Relaxed structures from a DFT study of a free-standing 1.49 nm diameter [111] nanowire of NiAl (Pm-3m); 74 atoms per repeat

They can include metastable forms, forms that only their symmetry keeps from distorting, and reference structures, such as a clean host or a free molecule. Many lattices were held, and may come from another functional.

A wire (37 Al and 37 Ni atoms), relaxed in PBEsol:
74
Lattice="4.9564 0 0 0 25 0 0 -12.5 21.6506" pbc="T F F"
Al 4.138 5.082 4.672
Al 0.819 7.418 4.672
Al 2.498 2.801 4.851
Ni 1.662 5.132 4.881
Ni 3.294 7.368 4.881
Al 2.458 9.699 4.851
Ni 0.068 2.883 4.993
Ni 4.889 9.617 4.993
Al 4.138 1.505 6.737
Al 0.819 10.995 6.737
Al 0.86 3.953 6.847
Ni 0 6.25 6.806
Al 2.478 6.25 6.804
Al 4.097 8.547 6.847
Ni 1.662 1.661 6.885
Ni 3.347 3.961 6.86
Ni 1.609 8.539 6.86
Ni 3.294 10.839 6.885
Al 0.819 0.337 8.761
Ni 3.294 0.543 8.821
Ni 0 2.769 8.816
Al 2.478 2.767 8.814
Ni 1.67 5.095 8.824
Al 4.146 5.098 8.83
Al 0.811 7.402 8.83
Ni 3.287 7.405 8.824
Ni 0 9.731 8.816
Al 2.478 9.733 8.814
Ni 1.662 11.957 8.821
Al 4.138 12.163 8.76
Al 2.458 -0.649 10.825
Ni 4.889 -0.485 10.825
Ni 1.609 1.671 10.825
Al 4.097 1.656 10.825
Al 0.811 3.946 10.825
Ni 3.287 3.939 10.825
Ni 0 6.25 10.825
Al 2.478 6.25 10.825
Ni 1.67 8.561 10.825
Al 4.146 8.554 10.825
Al 0.86 10.844 10.825
Ni 3.347 10.829 10.825
Ni 0.068 12.985 10.825
Al 2.498 13.149 10.825
Ni 3.294 0.543 12.829
Ni 0 2.769 12.835
Al 2.478 2.767 12.836
Ni 1.67 5.095 12.827
Al 4.146 5.098 12.82
Al 0.811 7.402 12.82
Ni 3.287 7.405 12.827
Ni 0 9.731 12.835
Al 2.478 9.733 12.836
Ni 1.662 11.957 12.829
Al 0.819 0.337 12.89
Al 4.138 12.163 12.89
Ni 1.662 1.661 14.766
Al 0.86 3.953 14.804
Ni 3.347 3.96 14.791
Ni 0 6.25 14.845
Al 2.478 6.25 14.847
Ni 1.609 8.539 14.791
Al 4.097 8.547 14.804
Ni 3.294 10.839 14.766
Al 4.138 1.505 14.914
Al 0.819 10.995 14.914
Ni 0.068 2.883 16.658
Ni 4.888 9.617 16.657
Al 2.498 2.801 16.8
Ni 1.662 5.132 16.77
Ni 3.294 7.368 16.77
Al 2.458 9.699 16.8
Al 4.138 5.082 16.978
Al 0.819 7.418 16.978

A wire (37 Al and 37 Ni atoms), relaxed in r2SCAN:
74
Lattice="4.9564 0 0 0 25 0 0 -12.5 21.6506" pbc="T F F"
Al 4.14 5.079 4.678
Al 0.816 7.421 4.678
Al 2.5 2.803 4.856
Ni 1.667 5.133 4.877
Ni 3.29 7.367 4.877
Al 2.457 9.697 4.856
Ni 0.073 2.882 4.992
Ni 4.883 9.617 4.993
Al 4.14 1.512 6.737
Al 0.816 10.989 6.737
Al 0.863 3.951 6.843
Ni 0 6.25 6.809
Al 2.478 6.25 6.8
Al 4.094 8.549 6.843
Ni 1.667 1.657 6.884
Ni 3.352 3.959 6.857
Ni 1.605 8.541 6.857
Ni 3.29 10.843 6.884
Al 0.816 0.34 8.766
Ni 3.29 0.541 8.819
Ni 0 2.772 8.817
Al 2.478 2.764 8.813
Ni 1.668 5.093 8.822
Al 4.146 5.099 8.831
Al 0.811 7.401 8.831
Ni 3.288 7.406 8.822
Ni 0 9.729 8.817
Al 2.478 9.736 8.813
Ni 1.667 11.96 8.819
Al 4.14 12.16 8.766
Al 2.457 -0.643 10.825
Ni 4.883 -0.485 10.825
Ni 1.605 1.668 10.825
Al 4.094 1.652 10.825
Al 0.811 3.947 10.825
Ni 3.288 3.937 10.825
Ni 0 6.25 10.825
Al 2.478 6.25 10.825
Ni 1.668 8.563 10.826
Al 4.146 8.553 10.825
Al 0.863 10.848 10.825
Ni 3.352 10.832 10.825
Ni 0.073 12.985 10.825
Al 2.5 13.143 10.825
Ni 3.29 0.54 12.832
Ni 0 2.771 12.834
Al 2.478 2.764 12.838
Ni 1.668 5.094 12.829
Al 4.146 5.099 12.819
Al 0.811 7.401 12.82
Ni 3.288 7.407 12.829
Ni 0 9.728 12.834
Al 2.478 9.736 12.838
Ni 1.666 11.96 12.832
Al 0.816 0.34 12.885
Al 4.14 12.16 12.885
Ni 1.667 1.657 14.767
Al 0.863 3.951 14.808
Ni 3.352 3.959 14.793
Ni 0 6.25 14.842
Ni 1.605 8.541 14.794
Al 4.094 8.549 14.808
Ni 3.29 10.843 14.767
Al 4.14 1.511 14.914
Al 2.478 6.25 14.85
Al 0.816 10.988 14.914
Ni 0.073 2.883 16.658
Ni 4.883 9.618 16.658
Al 2.5 2.803 16.795
Ni 1.667 5.133 16.773
Ni 3.29 7.367 16.773
Al 2.457 9.697 16.795
Al 4.14 5.079 16.973
Al 0.816 7.421 16.973
